Relaxed structures from a DFT study of a vacancy of Zn at the 180° domain wall on (21-30) in wurtzite ZnO

They can include metastable forms and reference structures, such as a clean host or a free molecule. Learned potentials proposed many of the starting structures, and made any amorphous part.

The defect with the wall at one place (O108Zn107, charge -2), relaxed in r2SCAN+rVV10:
215
Lattice="10.3901 0 0 0 8.5351 0 -0.0003 3.0373 28.6637" pbc="T T T"
O 2.845 0.243 0.387
O 8.041 0.243 0.385
Zn 4.875 0.271 0.407
Zn 10.07 0.273 0.407
Zn 7.47 2.05 0.76
O 0.247 2.083 0.755
Zn 2.276 2.05 0.764
O 5.44 2.083 0.756
O 2.835 5.738 1.458
O 8.03 5.738 1.453
Zn 4.861 5.755 1.487
Zn 10.056 5.757 1.483
O 0.261 7.579 1.796
Zn 2.235 7.561 1.79
O 5.454 7.578 1.8
Zn 7.428 7.56 1.785
O 2.852 2.689 2.504
Zn 4.823 2.697 2.509
O 8.047 2.689 2.499
Zn 10.02 2.699 2.507
O 0.256 4.523 2.851
Zn 2.227 4.518 2.861
O 5.448 4.521 2.859
Zn 7.42 4.517 2.851
O 2.845 8.178 3.549
O 8.04 8.177 3.542
Zn 4.814 8.187 3.574
Zn 10.011 8.19 3.569
O 0.249 1.478 3.903
Zn 2.22 1.468 3.93
O 5.444 1.477 3.907
Zn 7.415 1.466 3.92
O 2.845 5.128 4.611
Zn 4.814 5.134 4.636
O 8.04 5.129 4.599
Zn 10.011 5.139 4.625
O 0.249 6.965 4.949
Zn 2.221 6.959 4.98
O 5.444 6.962 4.956
Zn 7.417 6.958 4.969
O 2.849 2.078 5.669
Zn 4.819 2.08 5.692
O 8.044 2.078 5.656
Zn 10.018 2.083 5.689
O 0.256 3.911 5.988
Zn 2.225 3.909 6.048
O 5.445 3.909 6.01
Zn 7.416 3.906 6.025
O 2.853 7.57 6.716
Zn 4.823 7.569 6.746
O 8.047 7.566 6.705
Zn 10.021 7.577 6.74
O 0.26 0.864 7.064
Zn 2.228 0.863 7.115
O 5.456 0.859 7.07
Zn 7.428 0.859 7.097
O 2.861 4.517 7.778
Zn 4.827 4.513 7.805
O 8.052 4.52 7.75
Zn 10.023 4.522 7.777
O 0.269 6.343 8.095
O 5.457 6.343 8.116
Zn 7.427 6.343 8.142
Zn 2.237 6.347 8.162
O 2.87 1.471 8.843
O 8.075 1.464 8.82
Zn 4.838 1.467 8.87
Zn 10.054 1.475 8.883
O 0.273 3.309 9.126
Zn 2.229 3.301 9.242
O 5.485 3.291 9.162
Zn 7.456 3.294 9.197
O 8.069 6.944 9.867
Zn 10.041 6.935 9.899
O 2.879 6.963 9.885
Zn 4.845 6.951 9.916
O 0.279 8.742 10.205
O 5.491 8.772 10.226
Zn 2.236 8.794 10.299
Zn 7.464 8.777 10.259
O 2.926 3.919 10.937
O 8.089 3.913 10.913
Zn 4.882 3.897 10.967
Zn 10.065 3.888 10.994
O 0.297 5.728 11.265
Zn 2.264 5.726 11.325
O 5.501 5.735 11.284
Zn 7.473 5.728 11.321
O 2.927 9.368 12.017
Zn 4.884 9.385 12.027
O 8.091 9.368 11.989
O 0.405 2.594 12.119
Zn 10.074 9.399 12.05
O 5.521 2.666 12.312
Zn 2.264 2.692 12.404
Zn 7.54 2.686 12.377
O 8.094 6.352 13.049
O 2.919 6.326 13.054
Zn 4.877 6.333 13.072
Zn 10.076 6.263 13.085
O 0.293 8.131 13.39
Zn 2.256 8.142 13.417
O 5.502 8.161 13.421
Zn 7.475 8.172 13.425
O 2.997 3.278 14.119
Zn 4.99 3.271 14.124
O 7.897 3.295 14.113
Zn 2.247 5.061 14.466
O 5.512 5.138 14.47
Zn 7.531 5.1 14.471
O 0.364 5.21 14.492
O 8.089 8.744 15.193
Zn 10.076 8.739 15.167
O 2.884 8.779 15.175
Zn 4.848 8.784 15.185
Zn 2.166 2.088 15.416
O 5.504 2.028 15.53
Zn 7.618 2.076 15.496
O 0.256 1.939 15.615
Zn 10.087 5.658 16.175
O 2.898 5.752 16.223
Zn 4.904 5.75 16.192
O 8.043 5.732 16.256
Zn 2.237 7.541 16.525
O 0.231 7.494 16.623
Zn 7.493 7.544 16.575
O 5.464 7.56 16.597
Zn 0.264 2.669 17.339
Zn 5.493 2.675 17.338
O 2.329 2.702 17.362
O 7.519 2.66 17.401
Zn 2.898 4.491 17.696
O 4.94 4.491 17.734
Zn 8.078 4.471 17.726
O 10.095 4.471 17.774
Zn 0.286 8.181 18.418
O 2.322 8.177 18.431
Zn 5.482 8.18 18.43
O 7.509 8.168 18.466
Zn 2.915 10.004 18.704
O 4.896 10.001 18.787
Zn 8.133 9.983 18.762
O 10.095 9.989 18.83
Zn 5.533 5.124 19.449
Zn 0.348 5.125 19.454
O 2.32 5.129 19.484
O 7.503 5.121 19.505
O 4.906 6.947 19.849
Zn 8.142 6.943 19.811
Zn 2.931 6.961 19.791
O 10.11 6.946 19.858
Zn 0.362 10.618 20.533
O 2.33 10.61 20.537
Zn 5.54 10.615 20.512
O 7.509 10.611 20.56
Zn 2.95 3.901 20.855
O 4.92 3.906 20.898
Zn 8.152 3.897 20.87
O 10.121 3.908 20.91
Zn 0.359 7.568 21.581
O 2.329 7.561 21.599
Zn 5.553 7.563 21.576
O 7.522 7.559 21.608
Zn 2.956 9.39 21.914
Zn 8.151 9.387 21.926
O 4.928 9.391 21.953
O 10.122 9.392 21.967
Zn 0.363 4.52 22.638
O 2.334 4.513 22.648
Zn 5.556 4.515 22.629
O 7.527 4.513 22.656
Zn 2.96 6.34 22.979
O 4.931 6.343 23.008
Zn 8.155 6.339 22.986
O 10.126 6.346 23.014
Zn 0.363 10.004 23.703
O 2.336 9.997 23.706
Zn 5.555 10.002 23.693
O 7.528 9.996 23.713
Zn 2.962 3.291 24.029
Zn 8.157 3.289 24.034
O 4.932 3.297 24.059
O 10.127 3.299 24.064
Zn 5.557 6.957 24.749
O 2.334 6.946 24.76
O 7.527 6.946 24.764
Zn 0.363 6.959 24.753
Zn 2.961 8.773 25.093
O 4.931 8.783 25.119
Zn 8.156 8.772 25.097
O 10.126 8.783 25.124
Zn 0.354 3.909 25.815
O 2.327 3.903 25.804
Zn 5.548 3.907 25.811
O 7.52 3.903 25.807
Zn 2.95 5.726 26.163
O 4.922 5.735 26.167
Zn 8.146 5.725 26.165
O 10.118 5.736 26.169
Zn 0.345 9.402 26.884
O 2.32 9.382 26.865
Zn 5.538 9.4 26.881
O 7.512 9.382 26.866
Zn 2.911 11.206 27.182
O 4.937 11.223 27.21
Zn 8.106 11.205 27.181
O 10.133 11.223 27.211
O 2.333 6.341 27.913
O 7.525 6.341 27.912
Zn 0.303 6.376 27.911
Zn 5.495 6.375 27.91
Zn 2.896 8.155 28.263
O 4.926 8.183 28.28
Zn 8.091 8.153 28.26
O 10.12 8.182 28.278

The defect with the wall at one place (O108Zn107, charge -2), relaxed in r2SCAN+rVV10:
215
Lattice="10.3901 0 0 0 8.5351 0 -0.0003 3.0373 28.6637" pbc="T T T"
O 2.841 0.244 0.388
O 8.036 0.245 0.386
Zn 4.87 0.271 0.407
Zn 10.066 0.273 0.407
O 0.243 2.084 0.753
Zn 2.272 2.053 0.762
O 5.436 2.084 0.754
Zn 7.465 2.052 0.758
O 2.832 5.739 1.459
O 8.027 5.739 1.454
Zn 4.858 5.755 1.487
Zn 10.054 5.757 1.483
O 0.259 7.579 1.796
Zn 2.233 7.562 1.791
O 5.452 7.579 1.799
Zn 7.426 7.561 1.785
O 2.851 2.689 2.503
Zn 4.822 2.698 2.508
O 8.046 2.69 2.497
Zn 10.019 2.7 2.506
O 0.255 4.523 2.851
Zn 2.227 4.519 2.862
O 5.448 4.522 2.859
Zn 7.42 4.517 2.852
O 2.846 8.177 3.55
O 8.041 8.177 3.543
Zn 4.815 8.187 3.575
Zn 10.012 8.19 3.57
O 0.251 1.478 3.901
Zn 2.221 1.469 3.929
O 5.445 1.477 3.905
Zn 7.416 1.467 3.918
O 2.847 5.127 4.612
Zn 4.816 5.133 4.637
O 8.042 5.128 4.599
Zn 10.013 5.138 4.626
O 0.253 6.965 4.949
Zn 2.224 6.959 4.981
O 5.447 6.962 4.956
Zn 7.42 6.957 4.97
O 2.853 2.078 5.667
Zn 4.823 2.08 5.691
O 8.048 2.078 5.654
Zn 10.022 2.083 5.688
O 0.261 3.911 5.989
O 5.45 3.908 6.011
Zn 7.421 3.905 6.026
Zn 2.23 3.908 6.05
O 2.859 7.568 6.717
Zn 4.829 7.568 6.747
O 8.053 7.566 6.706
Zn 10.027 7.577 6.741
O 0.267 0.864 7.061
Zn 2.235 0.862 7.114
O 5.462 0.859 7.067
Zn 7.435 0.859 7.094
O 2.868 4.515 7.78
Zn 4.835 4.512 7.807
O 8.06 4.519 7.751
Zn 10.032 4.52 7.78
O 0.277 6.342 8.094
O 5.465 6.342 8.117
Zn 7.436 6.341 8.142
Zn 2.245 6.346 8.163
O 2.88 1.471 8.84
O 8.084 1.465 8.817
Zn 4.847 1.467 8.867
Zn 10.063 1.476 8.879
O 0.283 3.308 9.129
Zn 2.24 3.3 9.246
O 5.495 3.29 9.164
Zn 7.466 3.294 9.199
Zn 4.857 6.947 9.918
O 8.08 6.943 9.867
Zn 10.053 6.934 9.899
O 2.891 6.96 9.886
O 0.293 8.742 10.199
O 5.503 8.77 10.22
Zn 2.25 8.793 10.295
Zn 7.475 8.776 10.254
O 2.936 3.914 10.943
O 8.105 3.912 10.914
Zn 4.892 3.895 10.97
Zn 10.083 3.889 10.997
O 0.311 5.73 11.265
Zn 2.278 5.724 11.327
O 5.514 5.732 11.288
Zn 7.487 5.726 11.322
O 2.939 9.368 12.013
Zn 4.896 9.384 12.019
O 8.111 9.37 11.979
Zn 10.092 9.4 12.039
O 0.416 2.597 12.132
O 5.538 2.661 12.31
Zn 2.276 2.688 12.42
Zn 7.561 2.684 12.377
O 2.934 6.325 13.057
Zn 4.893 6.331 13.079
O 8.112 6.348 13.051
Zn 10.096 6.262 13.089
O 0.309 8.135 13.384
Zn 2.271 8.144 13.415
O 5.528 8.162 13.408
Zn 7.501 8.172 13.414
O 3.027 3.273 14.124
Zn 5.021 3.275 14.117
O 7.879 3.286 14.124
Zn 2.261 5.051 14.457
O 5.518 5.144 14.485
Zn 7.536 5.101 14.467
O 0.38 5.209 14.494
O 8.108 8.75 15.182
O 2.92 8.76 15.166
Zn 4.878 8.763 15.171
Zn 10.094 8.752 15.154
Zn 2.247 2.09 15.482
Zn 7.545 2.065 15.513
O 5.524 2.024 15.56
O 0.386 1.887 15.702
Zn 10.069 5.647 16.184
Zn 4.86 5.723 16.225
O 2.903 5.729 16.252
O 8.088 5.726 16.264
Zn 2.232 7.541 16.507
O 0.232 7.489 16.604
O 5.478 7.539 16.579
Zn 7.505 7.544 16.556
Zn 4.9 2.698 17.245
Zn 10.075 2.681 17.225
O 2.897 2.717 17.276
O 8.042 2.682 17.317
Zn 2.257 4.502 17.597
Zn 7.486 4.495 17.615
O 0.24 4.483 17.68
O 5.464 4.509 17.653
Zn 0.264 8.195 18.389
O 2.305 8.177 18.416
Zn 5.469 8.178 18.405
O 7.496 8.166 18.448
Zn 2.865 9.987 18.738
O 4.905 9.981 18.802
Zn 8.075 9.971 18.795
O 10.081 9.977 18.845
Zn 0.28 5.136 19.49
O 2.311 5.133 19.5
Zn 5.479 5.131 19.484
O 7.507 5.126 19.513
Zn 8.121 6.944 19.8
Zn 2.907 6.956 19.776
O 4.885 6.953 19.839
O 10.089 6.96 19.846
Zn 0.334 10.618 20.526
O 2.306 10.613 20.537
Zn 5.515 10.612 20.512
O 7.484 10.613 20.568
Zn 2.925 3.907 20.851
O 4.897 3.904 20.903
Zn 8.125 3.901 20.865
O 10.095 3.907 20.916
Zn 0.342 7.577 21.571
O 2.312 7.566 21.59
Zn 5.533 7.57 21.567
O 7.502 7.565 21.6
Zn 2.937 9.391 21.917
Zn 8.137 9.387 21.932
O 4.907 9.393 21.96
O 10.106 9.397 21.974
Zn 0.347 4.523 22.643
Zn 5.54 4.518 22.634
O 2.317 4.513 22.652
O 7.509 4.515 22.659
Zn 2.942 6.344 22.969
O 4.914 6.347 23.001
Zn 8.138 6.343 22.976
O 10.11 6.352 23.005
Zn 0.349 10.007 23.706
O 2.321 9.999 23.708
Zn 5.541 10.003 23.696
O 7.513 9.999 23.717
Zn 2.948 3.293 24.032
Zn 8.143 3.292 24.035
O 4.918 3.299 24.061
O 10.113 3.302 24.067
Zn 0.349 6.962 24.746
Zn 5.543 6.959 24.742
O 2.321 6.947 24.755
O 7.514 6.948 24.759
Zn 2.948 8.773 25.093
O 4.918 8.783 25.121
Zn 8.143 8.772 25.098
O 10.113 8.784 25.126
Zn 0.344 3.912 25.817
O 2.316 3.905 25.807
Zn 5.537 3.909 25.813
O 7.509 3.905 25.809
Zn 2.94 5.73 26.159
O 4.912 5.738 26.164
Zn 8.135 5.729 26.16
O 10.107 5.74 26.166
Zn 0.337 9.402 26.884
O 2.311 9.383 26.866
Zn 5.529 9.4 26.881
O 7.503 9.383 26.868
Zn 2.903 11.207 27.183
O 4.929 11.223 27.21
Zn 8.098 11.207 27.182
O 10.124 11.224 27.211
O 2.326 6.344 27.911
O 7.517 6.344 27.91
Zn 0.296 6.376 27.907
Zn 5.488 6.375 27.906
Zn 2.89 8.156 28.263
O 4.919 8.183 28.28
Zn 8.085 8.155 28.26
O 10.114 8.183 28.278
